Relaxed structures from a DFT study of an O vacancy in a stack of orthorhombic Hf0.5Zr0.5O2 between TiN(111) electrodes with 5.6 more O per nm²

They can include metastable forms and reference structures, such as a clean host or a free molecule. Learned potentials proposed many of the starting structures, and made any amorphous part.

A periodic cell (Hf36N60O161Ti80Zr36, net moment 0.8 μB), relaxed in r2SCAN:
373
Lattice="15.1531 0 0 0 10.5307 0 -0.4786 1.3889 25.1728" pbc="T T T"
Ti 1.717 2.484 0.032
Ti 7.699 2.51 0.015
Ti 4.674 2.557 0.016
Ti 9.181 5.073 0.029
Ti 12.291 5.224 0.022
Ti 1.694 7.764 0.043
Ti 4.657 7.829 0.011
Ti 7.732 7.788 0.005
Ti 10.736 7.807 0.02
Ti 9.189 10.332 0.036
Ti 3.175 10.357 0.047
Ti 3.211 5.112 0.069
N 12.252 3.443 1.007
N 1.669 0.758 1.132
N 4.686 0.778 1.121
N 7.698 0.765 1.13
N 10.718 0.758 1.099
N 13.776 0.826 1.057
N 0.183 3.426 1.08
N 6.195 3.422 1.116
N 1.653 6.017 1.119
N 7.702 6.032 1.123
N 10.746 6.004 1.071
N 4.692 6.061 1.141
N 13.781 6.072 1.117
N 0.133 8.69 1.073
N 6.202 8.684 1.109
N 12.273 8.707 1.081
N 3.19 3.388 1.168
N 9.192 3.362 1.164
N 3.176 8.649 1.169
N 9.222 8.628 1.157
Ti 9.225 1.64 2.301
Ti 0.123 1.651 2.282
Ti 3.163 1.651 2.31
Ti 6.195 1.661 2.309
Ti 12.28 1.681 2.256
Ti 1.664 4.284 2.297
Ti 4.701 4.279 2.332
Ti 7.694 4.269 2.326
Ti 10.726 4.265 2.277
Ti 13.79 4.303 2.251
Ti 0.118 6.923 2.296
Ti 3.192 6.929 2.326
Ti 6.197 6.924 2.305
Ti 9.23 6.913 2.3
Ti 12.277 6.94 2.295
Ti 4.688 9.54 2.32
Ti 7.709 9.536 2.326
Ti 10.734 9.546 2.286
Ti 1.667 9.555 2.296
Ti 13.775 9.585 2.264
N 1.647 2.537 3.541
N 10.747 2.531 3.53
N 13.777 2.55 3.51
N 0.134 5.174 3.53
N 12.264 5.174 3.518
N 1.644 7.799 3.538
N 10.752 7.793 3.54
N 13.778 7.813 3.523
N 0.133 10.442 3.527
N 12.264 10.448 3.511
N 4.688 2.519 3.569
N 7.71 2.512 3.573
N 6.198 5.149 3.571
N 9.223 5.147 3.554
N 3.172 5.166 3.56
N 4.693 7.791 3.575
N 7.713 7.778 3.57
N 3.174 10.43 3.557
N 6.196 10.411 3.565
N 9.219 10.412 3.557
Ti 7.695 0.746 4.817
Ti 1.642 0.792 4.785
Ti 4.695 0.765 4.814
Ti 10.739 0.776 4.778
Ti 13.774 0.785 4.768
Ti 0.128 3.425 4.768
Ti 3.167 3.41 4.805
Ti 6.204 3.372 4.839
Ti 9.229 3.406 4.8
Ti 12.272 3.428 4.759
Ti 4.695 6.03 4.812
Ti 7.7 6.017 4.819
Ti 10.739 6.038 4.787
Ti 13.779 6.045 4.79
Ti 1.643 6.056 4.79
Ti 6.207 8.637 4.835
Ti 0.13 8.687 4.772
Ti 3.161 8.676 4.804
Ti 9.23 8.663 4.801
Ti 12.276 8.69 4.763
N 12.262 1.683 5.935
N 10.747 4.317 5.945
N 1.648 9.575 5.949
N 10.75 9.583 5.938
N 6.185 1.605 6.034
N 9.239 1.637 5.973
N 0.134 1.663 5.976
N 3.161 1.682 5.962
N 7.719 4.231 6.04
N 1.642 4.306 5.954
N 4.669 4.268 5.995
N 13.765 4.299 5.976
N 0.145 6.928 5.979
N 3.168 6.947 5.967
N 6.19 6.868 6.032
N 9.246 6.903 5.978
N 12.266 6.943 5.957
N 4.668 9.536 5.994
N 7.721 9.497 6.039
N 13.771 9.569 5.962
Ti 10.769 2.583 7.03
Ti 10.772 7.855 7.037
Ti 12.229 10.467 7.031
Ti 7.721 2.424 7.112
Ti 4.651 2.537 7.103
Ti 1.672 2.566 7.063
Ti 13.758 2.55 7.066
Ti 6.186 5.091 7.11
Ti 0.142 5.167 7.078
Ti 3.139 5.204 7.052
Ti 9.247 5.174 7.089
Ti 12.216 5.185 7.054
Ti 7.728 7.694 7.114
Ti 1.679 7.837 7.06
Ti 4.664 7.808 7.099
Ti 13.783 7.82 7.061
Ti 0.152 10.43 7.065
Ti 6.187 10.354 7.112
Ti 9.255 10.437 7.085
Ti 3.134 10.481 7.053
O 1.596 0.836 8.316
O 10.741 0.855 8.255
O 12.269 3.443 8.322
O 3.147 3.486 8.3
O 1.641 6.09 8.347
O 10.739 6.139 8.282
O 3.164 8.757 8.29
O 12.31 8.756 8.3
O 4.559 0.636 8.529
O 7.564 0.619 8.509
O 13.931 0.756 8.469
O 6.333 3.226 8.509
O 9.335 3.269 8.496
O -0.016 3.451 8.507
O 4.558 5.901 8.517
O 7.561 5.874 8.496
O 14 6.079 8.52
O 6.344 8.509 8.518
O 9.347 8.528 8.496
O -0.024 8.693 8.517
Hf 0.406 1.813 9.802
Hf 13.491 4.338 9.795
Hf 0.45 7.023 9.789
Hf 13.451 9.675 9.774
Hf 5.853 1.565 9.9
Hf 8.047 4.193 9.88
Hf 5.837 6.824 9.895
Hf 8.034 9.462 9.862
Hf 10.638 1.951 9.992
Hf 3.249 4.594 10.034
Hf 10.592 7.177 10.037
Hf 3.293 9.854 10.03
O 12.078 5.789 10.619
O 12.089 11.086 10.591
O 1.735 3.209 10.675
O 9.235 5.747 10.726
O 1.837 8.455 10.656
O 9.309 11.063 10.738
O 4.562 3.133 10.765
O 4.61 8.412 10.79
O 12.016 8.531 10.815
O 1.908 0.652 10.867
O 7.212 2.595 10.933
O 12.021 3.271 10.857
O 6.623 5.18 10.867
O 1.881 5.92 10.899
O 7.228 7.823 10.919
O 6.69 10.482 10.925
O 14.556 5.78 11.131
O 14.506 8.428 11.13
O 9.494 3.299 11.233
O 9.446 8.634 11.189
O 14.581 11.065 11.159
O 4.437 0.675 11.268
O 4.409 5.939 11.251
Zr 10.877 10.036 12.046
Zr 13.152 1.979 12.079
Zr 3.044 2.124 12.092
Zr 10.894 4.687 12.097
Zr 3.068 7.39 12.103
Zr 0.858 4.567 12.21
Zr 13.039 7.201 12.15
Zr 0.912 9.833 12.174
O 10.665 6.812 12.268
Zr 8.462 1.692 12.403
Zr 5.456 4.328 12.41
Zr 8.47 7.025 12.416
Zr 5.454 9.626 12.444
O 6.872 3.131 13.449
O 11.826 3.206 13.399
O 12.41 5.659 13.385
O 7.083 5.771 13.393
O 6.907 8.402 13.422
O 11.909 8.54 13.405
O 7.03 11.03 13.443
O 12.318 10.99 13.385
O 1.653 3.074 13.464
O 2.132 5.87 13.463
O 1.659 8.351 13.456
O 2.122 11.119 13.45
O 4.316 2.669 13.682
O 4.341 7.945 13.696
O 9.619 10.543 13.658
O 9.67 5.214 13.775
O 14.203 2.425 13.944
O 14.211 7.709 13.873
O -0.211 10.355 13.906
O -0.175 5.082 13.993
O 9.222 2.576 14.073
O 4.719 5.245 14.086
O 9.209 7.873 14.131
O 4.695 10.518 14.122
Hf 10.943 1.611 14.571
Hf 13.262 4.181 14.647
Hf 10.943 6.88 14.563
Hf 0.726 1.569 14.725
Hf 5.828 1.648 14.729
Hf 3.027 4.255 14.665
Hf 8.11 4.251 14.708
Hf 0.725 6.851 14.721
Hf 5.859 6.896 14.708
Hf 3.022 9.512 14.68
Hf 8.106 9.549 14.717
Hf 13.251 9.509 14.663
O 12.212 5.626 15.85
O 11.854 2.981 15.896
O 11.846 8.257 15.888
O 12.211 10.885 15.908
O 1.756 2.966 15.975
O 6.793 3.012 15.998
O 2.113 5.6 15.99
O 7.149 5.645 15.953
O 1.764 8.228 15.98
O 6.799 8.285 15.979
O 2.099 10.859 15.995
O 7.139 10.921 15.975
O 9.85 6.368 16.349
O 9.835 1.082 16.36
O 4.131 3.713 16.402
O 4.126 8.981 16.419
O 14.249 8.97 16.434
O -0.275 1.05 16.488
O 4.79 1.138 16.517
O 14.223 3.704 16.473
O 9.148 3.751 16.469
O -0.263 6.336 16.486
O 4.802 6.403 16.485
O 9.141 9.045 16.49
Zr 10.847 4.605 17.144
Zr 13.2 1.948 17.202
Zr 8.212 1.96 17.232
Zr 8.228 7.225 17.229
Zr 13.204 7.229 17.171
Zr 10.831 9.869 17.2
Zr 3.119 1.967 17.289
Zr 0.729 4.578 17.264
Zr 5.763 4.602 17.256
Zr 3.135 7.222 17.277
Zr 0.725 9.842 17.297
Zr 5.762 9.866 17.254
O 12.207 5.861 18.413
O 11.829 3.225 18.456
O 7.147 5.91 18.515
O 11.85 8.49 18.456
O 12.197 11.132 18.513
O 7.154 11.164 18.526
O 1.761 3.272 18.581
O 6.812 3.281 18.574
O 2.093 5.896 18.576
O 1.779 8.535 18.587
O 6.798 8.54 18.574
O 2.082 11.174 18.591
O 14.25 2.537 18.945
O 9.798 5.201 18.874
O 14.252 7.848 18.93
O 4.152 2.599 19.03
O 9.198 2.552 18.981
O -0.302 5.196 18.995
O 4.722 5.215 18.984
O 9.207 7.833 18.966
O 4.163 7.859 19.021
O -0.295 10.449 19.046
O 4.732 10.481 18.995
O 9.806 10.457 18.959
Hf 13.162 4.275 19.693
Hf 10.896 6.907 19.708
Hf 0.701 1.679 19.819
Hf 5.824 1.676 19.766
Hf 10.854 1.666 19.756
Hf 3.093 4.31 19.838
Hf 8.216 4.312 19.779
Hf 0.696 6.935 19.769
Hf 5.826 6.935 19.768
Hf 13.168 9.527 19.752
Hf 3.132 9.563 19.835
Hf 8.179 9.552 19.787
O 12.179 5.611 20.931
O 11.838 2.986 21.033
O 11.814 8.258 21.018
O 7.11 5.586 21.069
O 7.117 10.863 21.075
O 12.204 10.935 21.124
O 1.699 2.99 21.173
O 6.763 2.991 21.182
O 2.077 5.634 21.176
O 6.799 8.226 21.195
O 1.685 8.261 21.181
O 2.124 10.881 21.178
O 9.712 6.256 21.286
O 9.223 3.63 21.44
O 14.204 3.642 21.351
O 4.74 6.291 21.413
O -0.342 6.354 21.417
O 14.155 8.97 21.427
O 9.743 11.532 21.395
O 4.758 11.566 21.427
O 4.121 3.654 21.545
O 4.132 8.888 21.549
O 9.209 8.895 21.472
O -0.305 11.554 21.527
Zr 8.201 1.933 22.23
Zr 10.821 9.819 22.216
Zr 3.154 1.934 22.259
Zr 13.268 2.058 22.333
Zr 10.846 4.678 22.284
Zr 3.145 7.128 22.298
Zr 8.22 7.104 22.269
Zr 0.599 9.802 22.259
Zr 0.461 4.7 22.357
Zr 5.699 4.679 22.384
Zr 5.696 9.928 22.391
Zr 13.255 7.248 22.504
O 11.694 6.266 23.311
O 14.042 5.465 23.61
O 11.832 3.18 23.73
O 11.848 8.78 23.707
O -0.3 3.003 23.827
O 9.563 5.288 23.796
O 7.02 5.813 23.752
O -0.268 8.379 23.814
O 7.167 10.995 23.776
O 5.713 3.181 23.902
O 1.426 5.67 23.933
O 4.212 5.699 23.858
O 5.71 8.462 23.921
O 1.21 10.885 23.937
O 4.216 10.945 23.862
O 13.309 11.151 23.88
O 8.647 2.836 23.997
O 2.722 2.953 23.982
O 8.71 8.17 23.979
O 2.707 8.252 23.972
O 10.211 10.88 23.957
Ti 13.382 3.977 25.082
Ti -0.356 6.6 25.104
Ti 13.299 9.192 25.103
Ti -0.307 11.87 25.145
Ti 10.176 3.891 25.167
Ti 5.683 6.574 25.169
Ti 5.71 11.833 25.159
Ti 11.767 11.854 25.15

A periodic cell (Hf36N60O161Ti80Zr36, net moment 1 μB), relaxed in r2SCAN:
373
Lattice="15.1531 0 0 0 10.5307 0 -0.4786 1.3889 25.1728" pbc="T T T"
Ti 1.712 2.476 0.034
Ti 4.673 2.549 0.013
Ti 7.696 2.507 0.013
Ti 10.657 2.492 -0.002
Ti 9.166 5.058 0.025
Ti 12.275 5.21 0.022
Ti 1.684 7.754 0.041
Ti 4.658 7.823 0.008
Ti 7.727 7.782 0.002
Ti 10.738 7.801 0.018
Ti 9.185 10.326 0.034
Ti 3.177 10.35 0.046
Ti 3.213 5.102 0.067
N 12.25 3.436 1.012
N 1.669 0.75 1.135
N 4.684 0.772 1.122
N 7.696 0.758 1.131
N 10.717 0.75 1.101
N 13.775 0.821 1.059
N 0.18 3.418 1.085
N 6.193 3.416 1.117
N 1.659 6.011 1.123
N 7.699 6.027 1.126
N 10.74 5.994 1.069
N 4.689 6.054 1.14
N 13.777 6.063 1.096
N 0.133 8.686 1.078
N 6.2 8.679 1.109
N 12.27 8.701 1.085
N 3.188 3.38 1.168
N 9.192 3.353 1.166
N 3.172 8.641 1.166
N 9.221 8.621 1.155
Ti 0.124 1.646 2.287
Ti 3.163 1.645 2.313
Ti 9.221 1.633 2.303
Ti 6.193 1.65 2.312
Ti 12.279 1.677 2.259
Ti 1.663 4.278 2.3
Ti 4.698 4.272 2.331
Ti 7.694 4.262 2.329
Ti 10.725 4.257 2.279
Ti 13.787 4.296 2.253
Ti 0.113 6.911 2.289
Ti 3.188 6.924 2.328
Ti 6.194 6.915 2.305
Ti 9.227 6.906 2.299
Ti 12.279 6.935 2.291
Ti 1.663 9.549 2.298
Ti 4.686 9.534 2.319
Ti 7.708 9.527 2.327
Ti 10.734 9.541 2.286
Ti 13.772 9.576 2.268
N 1.646 2.529 3.544
N 10.746 2.524 3.531
N 13.776 2.544 3.513
N 0.132 5.166 3.531
N 12.264 5.167 3.517
N 1.642 7.791 3.54
N 10.749 7.785 3.537
N 13.777 7.806 3.523
N 0.131 10.435 3.53
N 12.263 10.441 3.513
N 4.685 2.512 3.571
N 7.707 2.505 3.573
N 6.196 5.141 3.571
N 9.222 5.14 3.554
N 3.17 5.159 3.562
N 4.689 7.783 3.575
N 7.711 7.77 3.568
N 3.171 10.423 3.559
N 6.193 10.404 3.566
N 9.217 10.404 3.557
Ti 7.695 0.74 4.815
Ti 1.638 0.781 4.792
Ti 4.692 0.755 4.819
Ti 10.738 0.769 4.779
Ti 13.77 0.781 4.768
Ti 0.13 3.419 4.77
Ti 3.163 3.402 4.81
Ti 6.198 3.366 4.834
Ti 9.228 3.395 4.803
Ti 12.271 3.42 4.766
Ti 1.639 6.046 4.795
Ti 4.692 6.019 4.815
Ti 7.701 6.01 4.816
Ti 10.74 6.029 4.784
Ti 13.778 6.043 4.79
Ti 6.202 8.633 4.829
Ti 0.132 8.679 4.773
Ti 3.16 8.67 4.807
Ti 9.225 8.653 4.801
Ti 12.271 8.678 4.764
N 12.258 1.678 5.935
N 10.747 9.574 5.941
N 6.181 1.595 6.035
N 9.238 1.631 5.972
N 0.131 1.657 5.979
N 3.159 1.674 5.972
N 7.718 4.221 6.035
N 1.639 4.298 5.96
N 4.667 4.263 5.994
N 10.748 4.309 5.952
N 13.768 4.29 5.981
N 0.143 6.919 5.981
N 3.164 6.939 5.975
N 6.188 6.858 6.029
N 9.245 6.895 5.975
N 12.263 6.936 5.954
N 4.664 9.531 5.994
N 7.718 9.487 6.035
N 1.645 9.565 5.953
N 13.769 9.558 5.963
Ti 10.767 2.573 7.038
Ti 10.769 7.844 7.038
Ti 12.233 10.466 7.036
Ti 7.715 2.413 7.115
Ti 4.652 2.544 7.11
Ti 13.752 2.532 7.08
Ti 1.667 2.56 7.077
Ti 6.19 5.074 7.115
Ti 0.14 5.156 7.089
Ti 3.142 5.193 7.062
Ti 9.243 5.171 7.091
Ti 12.223 5.183 7.061
Ti 7.723 7.679 7.117
Ti 1.669 7.832 7.068
Ti 4.668 7.804 7.101
Ti 13.777 7.805 7.069
Ti 6.188 10.336 7.116
Ti 0.148 10.425 7.078
Ti 9.248 10.436 7.086
Ti 3.127 10.47 7.061
O 10.733 0.85 8.25
O 1.586 0.827 8.309
O 3.15 3.493 8.303
O 12.279 3.451 8.302
O 10.736 6.137 8.279
O 12.301 8.744 8.279
O 3.163 8.75 8.289
O 13.881 0.735 8.421
O 1.638 6.09 8.35
O 4.569 0.634 8.516
O 7.587 0.601 8.478
O 6.311 3.211 8.48
O 9.309 3.278 8.474
O -0.003 3.43 8.488
O 4.587 5.927 8.475
O 7.591 5.858 8.459
O 13.986 6.061 8.501
O 6.319 8.494 8.492
O 9.328 8.529 8.475
O -0.022 8.674 8.496
Hf 13.463 4.338 9.843
Hf 0.45 7.012 9.821
Hf 13.432 9.686 9.789
Hf 5.832 1.565 9.915
Hf 0.427 1.845 9.856
Hf 8.061 4.195 9.896
Hf 5.807 6.831 9.909
Hf 8.045 9.46 9.877
Hf 10.629 1.919 10.023
Hf 3.214 4.584 10.078
Hf 10.588 7.161 10.053
Hf 3.29 9.832 10.05
O 12.054 5.772 10.626
O 12.058 11.072 10.592
O 1.782 3.203 10.681
O 9.216 5.75 10.725
O 1.838 8.427 10.66
O 9.273 11.037 10.743
O 4.57 3.107 10.753
O 11.999 3.222 10.836
O 6.59 5.168 10.826
O 4.606 8.396 10.804
O 12.015 8.517 10.808
O 1.914 0.635 10.865
O 7.224 2.58 10.91
O 1.81 5.86 10.945
O 7.237 7.806 10.896
O 6.655 10.455 10.889
O 14.502 5.828 11.123
O 14.508 8.429 11.122
O 14.558 11.004 11.075
O 9.495 3.304 11.237
O 4.376 5.933 11.235
O 9.452 8.623 11.186
O 4.428 0.66 11.276
Zr 3.058 2.124 12.11
Zr 13.335 2.088 12.087
Zr 10.94 4.659 12.116
Zr 3.029 7.347 12.129
Zr 10.877 10.051 12.059
Zr 0.605 4.421 12.219
Zr 13.04 7.221 12.16
Zr 0.899 9.846 12.169
O 10.658 6.807 12.274
Zr 8.475 1.696 12.418
Zr 5.452 4.309 12.404
Zr 8.478 7.018 12.416
Zr 5.448 9.614 12.448
O 6.884 3.118 13.438
O 11.812 3.198 13.402
O 12.407 5.699 13.408
O 7.096 5.76 13.374
O 6.907 8.388 13.407
O 11.899 8.561 13.406
O 7.03 11.012 13.424
O 12.32 11.03 13.363
O 1.696 3.096 13.489
O 2.16 5.886 13.49
O 1.645 8.367 13.458
O 2.143 11.111 13.457
O 4.326 2.655 13.706
O 4.332 7.938 13.702
O 9.627 10.537 13.69
O 9.69 5.207 13.799
O 14.213 7.736 13.87
O -0.219 10.395 13.878
O 14.225 2.459 14.03
O -0.167 5.098 14.049
O 9.21 2.568 14.111
O 4.751 5.234 14.1
O 9.198 7.867 14.143
O 4.713 10.505 14.139
Hf 10.957 1.62 14.555
Hf 13.242 4.198 14.637
Hf 3.025 4.291 14.647
Hf 10.941 6.895 14.566
Hf 13.245 9.542 14.643
Hf 0.761 1.584 14.723
Hf 5.842 1.65 14.719
Hf 8.117 4.253 14.7
Hf 0.741 6.86 14.713
Hf 5.868 6.894 14.693
Hf 3.025 9.516 14.676
Hf 8.101 9.551 14.707
O 11.845 3.008 15.898
O 7.161 5.665 15.944
O 12.216 5.657 15.86
O 11.842 8.287 15.885
O 12.225 10.911 15.901
O 1.75 2.993 15.987
O 6.787 3.029 15.991
O 2.122 5.626 16.007
O 1.766 8.25 15.979
O 6.79 8.301 15.969
O 2.112 10.879 15.995
O 7.156 10.937 15.969
O 9.856 1.101 16.395
O 4.122 3.734 16.429
O 9.861 6.386 16.375
O 4.12 8.995 16.439
O 14.244 8.998 16.429
O -0.255 1.072 16.5
O 4.802 1.153 16.526
O 14.201 3.74 16.511
O 9.138 3.775 16.494
O -0.247 6.368 16.508
O 4.813 6.419 16.49
O 9.136 9.062 16.499
Zr 10.854 4.618 17.142
Zr 8.217 1.975 17.222
Zr 13.207 1.971 17.188
Zr 5.766 4.613 17.241
Zr 8.224 7.241 17.218
Zr 13.205 7.247 17.157
Zr 5.767 9.881 17.241
Zr 10.838 9.887 17.189
Zr 3.123 1.991 17.281
Zr 0.729 4.595 17.257
Zr 3.136 7.232 17.269
Zr 0.728 9.857 17.286
O 12.219 5.868 18.417
O 11.825 3.23 18.46
O 7.16 5.911 18.511
O 11.848 8.497 18.455
O 12.212 11.138 18.507
O 7.166 11.165 18.523
O 1.756 3.279 18.586
O 6.805 3.283 18.569
O 2.104 5.903 18.586
O 1.777 8.541 18.582
O 6.794 8.542 18.564
O 2.094 11.179 18.59
O 9.817 5.201 18.903
O 14.25 7.859 18.935
O 14.242 2.542 18.965
O 9.189 2.553 19
O -0.287 5.202 19.018
O 4.736 5.221 18.996
O 9.198 7.835 18.98
O 4.156 7.861 19.038
O 4.748 10.486 19.006
O 9.826 10.457 18.981
O 4.143 2.602 19.051
O -0.279 10.454 19.058
Hf 10.862 1.674 19.743
Hf 13.168 4.285 19.684
Hf 10.897 6.917 19.697
Hf 13.173 9.539 19.738
Hf 0.709 1.689 19.809
Hf 5.828 1.684 19.757
Hf 3.094 4.322 19.83
Hf 8.212 4.318 19.766
Hf 0.702 6.947 19.758
Hf 5.829 6.941 19.756
Hf 3.132 9.577 19.82
Hf 8.179 9.563 19.771
O 12.2 5.636 20.94
O 11.832 3.006 21.035
O 11.816 8.272 21.017
O 7.125 5.607 21.068
O 7.132 10.884 21.075
O 12.215 10.952 21.121
O 1.694 3.01 21.178
O 6.763 3.012 21.178
O 2.091 5.652 21.186
O 1.689 8.279 21.176
O 6.797 8.25 21.187
O 2.132 10.899 21.178
O 9.735 6.286 21.31
O 14.192 3.662 21.369
O 4.764 6.312 21.428
O -0.326 6.374 21.426
O 14.149 8.986 21.434
O 4.776 11.586 21.441
O 9.766 11.561 21.412
O 9.215 3.66 21.453
O 9.205 8.922 21.481
O -0.296 11.572 21.534
O 4.12 3.676 21.552
O 4.132 8.912 21.552
Zr 3.161 1.954 22.248
Zr 8.211 1.953 22.218
Zr 0.6 9.818 22.249
Zr 10.828 9.834 22.209
Zr 13.264 2.064 22.323
Zr 0.467 4.711 22.347
Zr 10.855 4.689 22.273
Zr 8.221 7.133 22.252
Zr 3.16 7.157 22.281
Zr 5.71 4.685 22.375
Zr 5.707 9.94 22.381
Zr 13.25 7.25 22.469
O 11.705 6.276 23.313
O 14.037 5.474 23.614
O 11.835 3.178 23.735
O 11.851 8.781 23.708
O -0.299 3.006 23.84
O 9.597 5.28 23.82
O 7.035 5.804 23.759
O -0.28 8.373 23.821
O 7.166 10.99 23.783
O 5.712 3.181 23.903
O 4.215 5.699 23.868
O 5.71 8.46 23.917
O 1.204 10.875 23.945
O 4.218 10.943 23.87
O 13.307 11.151 23.882
O 8.645 2.833 24.003
O 2.721 2.944 23.986
O 1.412 5.652 23.952
O 2.705 8.241 23.975
O 8.707 8.162 23.984
O 10.213 10.874 23.964
Ti 13.382 3.974 25.079
Ti -0.339 6.587 25.107
Ti 13.298 9.206 25.101
Ti -0.309 11.867 25.144
Ti 5.686 6.572 25.165
Ti 5.708 11.831 25.158
Ti 11.766 11.845 25.151
